Relaxed structures: C2/c BiVO4(010) on I41/a CaWO4(001)

1 cell of BiVO4(010) on 1 of CaWO4(001), with [101] along [100]; the film is strained by +2.2% and +2.0% in the plane and −1.6% along its normal. The learned potential PET-MAD placed the film on the substrate, for up to three pairs of terminations. DFT then relaxed up to 6 Å on each side of the interface, with the rest of the substrate held and the rest of the film rigid, and the same atoms of each slab alone.

The interface (8 Bi, 7 Ca, 60 O, 8 V and 7 W atoms), relaxed in r2SCAN+rVV10:
90
Lattice="5.2217 0 0 0 5.2217 0 0 0 56" pbc="T T F"
O 4.329 1.166 7.216
O 0.888 4.069 7.215
W 5.217 0.004 8.2
Ca 2.607 2.612 8.224
O 1.287 0.911 9.102
O 3.929 4.314 9.1
O 3.968 1.751 10.014
O 1.252 3.473 10.016
Ca 2.609 0.001 10.955
W 5.221 2.611 10.963
O 0.816 1.363 11.942
O 4.404 3.86 11.942
O 3.429 1.351 12.827
O 1.793 3.87 12.827
Ca 0 0 13.805
W 2.611 2.611 13.805
O 1.351 1.793 14.783
O 3.87 3.429 14.783
O 3.87 0.818 15.642
O 1.351 4.404 15.642
W 2.611 0 16.62
Ca 0 2.611 16.62
O 1.793 1.26 17.598
O 3.429 3.962 17.598
O 4.404 1.26 18.456
O 0.818 3.962 18.456
W 0 0 19.434
Ca 2.611 2.611 19.434
O 1.26 0.818 20.412
O 3.962 4.404 20.412
O 3.958 1.796 21.277
O 1.266 3.425 21.276
W 0.002 2.609 22.247
Ca 2.614 0 22.255
O 0.808 1.355 23.231
O 4.423 3.866 23.232
O 3.408 1.333 24.102
O 1.825 3.89 24.103
Ca 0.008 0 25.114
W 2.619 2.612 25.066
O 1.316 1.84 26.018
O 3.925 3.382 26.017
O 3.848 0.763 26.989
O 1.397 4.458 26.986
V 2.621 5.221 27.912
Bi 0.009 2.608 27.976
O 1.864 1.273 28.833
O 3.378 3.946 28.835
O 4.501 1.304 29.84
O 0.741 3.918 29.841
V 0.009 0 30.73
Bi 2.622 2.613 30.726
O 3.956 4.526 31.649
O 1.281 0.695 31.651
O 3.938 1.952 32.672
O 1.31 3.274 32.673
V 0.011 2.612 33.593
Bi 2.619 5.218 33.589
O 0.685 1.299 34.5
O 4.553 3.923 34.502
O 3.296 1.301 35.505
O 1.944 3.921 35.5
Bi 0.011 0.003 36.413
V 2.622 2.612 36.413
O 1.323 1.95 37.331
O 3.919 3.274 37.333
O 3.92 0.663 38.364
O 1.327 4.563 38.362
V 2.621 0.002 39.283
Bi 0.008 2.607 39.279
O 1.943 1.312 40.193
O 3.296 3.91 40.19
O 4.555 1.31 41.191
O 0.685 3.912 41.195
V 0.011 0.002 42.104
Bi 2.622 2.614 42.103
O 1.308 0.663 43.023
O 3.934 4.56 43.022
O 3.988 1.943 44.099
O 1.261 3.28 44.059
V 0.033 2.6 45.015
Bi 2.602 5.221 45.034
O 0.765 1.284 45.891
O 4.452 3.937 45.898
O 1.753 3.876 46.786
O 3.428 1.187 46.907
V 2.641 2.616 47.719
Bi 5.156 5.082 47.666
O 3.838 3.466 48.577
O 1.559 2.007 48.757

The strained slab of C2/c BiVO4(010) alone (8 Bi, 32 O and 8 V atoms), relaxed in r2SCAN+rVV10:
48
Lattice="5.2217 0 0 0 5.2217 0 0 0 35.84" pbc="T T F"
O 1.555 4.618 7.021
O 3.836 0.862 7.193
V 2.643 0.009 8.05
Bi 5.159 2.475 8.103
O 3.434 3.801 8.862
O 1.756 1.272 8.988
O 4.461 1.334 9.866
O 0.768 3.893 9.872
Bi 2.607 2.61 10.73
V 0.039 5.215 10.747
O 1.267 0.669 11.705
O 3.996 4.559 11.662
O 3.942 1.956 12.744
O 1.313 3.278 12.745
Bi 2.623 0 13.661
V 0.014 2.616 13.665
O 0.689 1.303 14.572
O 4.557 3.927 14.574
O 3.3 1.305 15.577
O 1.948 3.925 15.572
Bi 0.015 0.007 16.485
V 2.626 2.616 16.486
O 1.327 1.953 17.403
O 3.923 3.278 17.405
O 3.924 0.667 18.436
O 1.331 4.567 18.434
V 2.625 0.005 19.355
Bi 0.012 2.611 19.352
O 1.947 1.316 20.265
O 3.3 3.914 20.262
O 4.559 1.314 21.263
O 0.689 3.916 21.267
V 0.015 0.006 22.176
Bi 2.626 2.618 22.176
O 1.312 0.667 23.095
O 3.938 4.564 23.094
O 1.265 3.284 24.131
O 3.992 1.947 24.171
Bi 2.606 0.003 25.106
V 0.037 2.604 25.087
O 0.769 1.288 25.963
O 4.456 3.941 25.97
O 1.757 3.88 26.858
O 3.432 1.191 26.979
Bi 5.16 5.086 27.739
V 2.645 2.62 27.791
O 3.842 3.47 28.649
O 1.563 2.011 28.829

The interface (8 Bi, 7 Ca, 60 O, 8 V and 7 W atoms), relaxed in r2SCAN+rVV10:
90
Lattice="5.2217 0 0 0 5.2217 0 0 0 56" pbc="T T F"
O 4.329 1.166 7.212
O 0.888 4.069 7.211
W 5.217 0.004 8.196
Ca 2.607 2.612 8.22
O 1.287 0.911 9.098
O 3.929 4.314 9.096
O 3.968 1.751 10.01
O 1.252 3.473 10.012
Ca 2.609 0.001 10.951
W 5.221 2.611 10.959
O 0.816 1.363 11.938
O 4.404 3.86 11.938
O 3.429 1.351 12.823
O 1.793 3.87 12.823
Ca 0 0 13.801
W 2.611 2.611 13.801
O 1.351 1.793 14.779
O 3.87 3.429 14.779
O 3.87 0.818 15.638
O 1.351 4.404 15.638
W 2.611 0 16.616
Ca 0 2.611 16.616
O 1.793 1.26 17.594
O 3.429 3.962 17.594
O 4.404 1.26 18.452
O 0.818 3.962 18.452
W 0 0 19.43
Ca 2.611 2.611 19.43
O 1.26 0.818 20.408
O 3.962 4.404 20.408
O 3.958 1.796 21.272
O 1.267 3.426 21.271
W 0.003 2.609 22.241
Ca 2.614 0 22.251
O 0.806 1.353 23.225
O 4.425 3.866 23.227
O 3.406 1.334 24.1
O 1.827 3.887 24.098
W 2.62 2.612 25.066
Ca 0.01 5.22 25.109
O 1.316 1.835 26.016
O 3.93 3.381 26.015
O 3.86 0.766 26.987
O 1.406 4.45 26.969
V 2.625 5.212 27.902
Bi 0.005 2.591 27.966
O 1.863 1.256 28.825
O 3.374 3.937 28.826
O 4.505 1.289 29.84
O 0.735 3.918 29.844
Bi 2.622 2.605 30.732
V 0.008 5.212 30.735
O 1.284 0.692 31.655
O 3.949 4.508 31.65
O 3.921 1.925 32.653
O 1.319 3.277 32.657
V 0.008 2.603 33.566
Bi 2.617 5.214 33.565
O 0.67 1.304 34.483
O 4.568 3.9 34.485
O 3.279 1.308 35.514
O 1.956 3.901 35.516
V 2.619 2.602 36.435
Bi 0.013 5.211 36.432
O 1.308 1.923 37.345
O 3.932 3.277 37.342
O 3.929 0.666 38.347
O 1.31 4.536 38.343
Bi 0.006 2.603 39.256
V 2.619 5.214 39.256
O 1.957 1.289 40.175
O 3.281 3.915 40.174
O 4.567 1.29 41.206
O 0.668 3.919 41.205
Bi 2.624 2.6 42.122
V 0.008 5.213 42.126
O 1.321 0.666 43.033
O 3.919 4.534 43.035
O 3.982 1.922 44.088
O 1.261 3.273 44.052
V 0.028 2.591 45.005
Bi 2.603 5.216 45.025
O 0.761 1.285 45.886
O 4.463 3.93 45.888
O 1.756 3.87 46.798
O 3.431 1.189 46.893
V 2.643 2.604 47.722
Bi 5.159 5.073 47.666
O 3.846 3.452 48.574
O 1.573 1.975 48.761

The strained slab of C2/c BiVO4(010) alone (8 Bi, 32 O and 8 V atoms), relaxed in r2SCAN+rVV10:
48
Lattice="5.2217 0 0 0 5.2217 0 0 0 35.84" pbc="T T F"
O 1.558 4.606 7.014
O 3.84 0.852 7.192
V 2.644 5.217 8.046
Bi 5.156 2.455 8.1
O 3.432 3.787 8.857
O 1.757 1.254 8.985
O 4.464 1.318 9.869
O 0.761 3.889 9.876
Bi 2.609 2.597 10.737
V 0.037 5.202 10.754
O 1.269 0.662 11.711
O 3.989 4.539 11.667
O 3.923 1.925 12.727
O 1.321 3.277 12.732
V 0.01 2.603 13.64
Bi 2.619 5.214 13.64
O 0.673 1.304 14.558
O 4.571 3.9 14.559
O 3.281 1.308 15.589
O 1.959 3.901 15.591
V 2.621 2.602 16.51
Bi 0.016 5.211 16.506
O 1.311 1.923 17.42
O 3.934 3.277 17.417
O 3.932 0.666 18.422
O 1.313 4.536 18.418
Bi 0.008 2.603 19.33
V 2.621 5.214 19.331
O 1.96 1.289 20.25
O 3.284 3.915 20.248
O 4.57 1.29 21.281
O 0.671 3.919 21.279
Bi 2.627 2.6 22.197
V 0.01 5.213 22.2
O 1.324 0.666 23.108
O 3.922 4.534 23.11
O 1.264 3.273 24.127
O 3.984 1.922 24.163
V 0.031 2.591 25.08
Bi 2.606 5.216 25.1
O 0.764 1.285 25.961
O 4.466 3.93 25.963
O 1.758 3.87 26.873
O 3.433 1.189 26.968
Bi 5.162 5.073 27.741
V 2.646 2.604 27.797
O 3.849 3.452 28.648
O 1.576 1.975 28.836
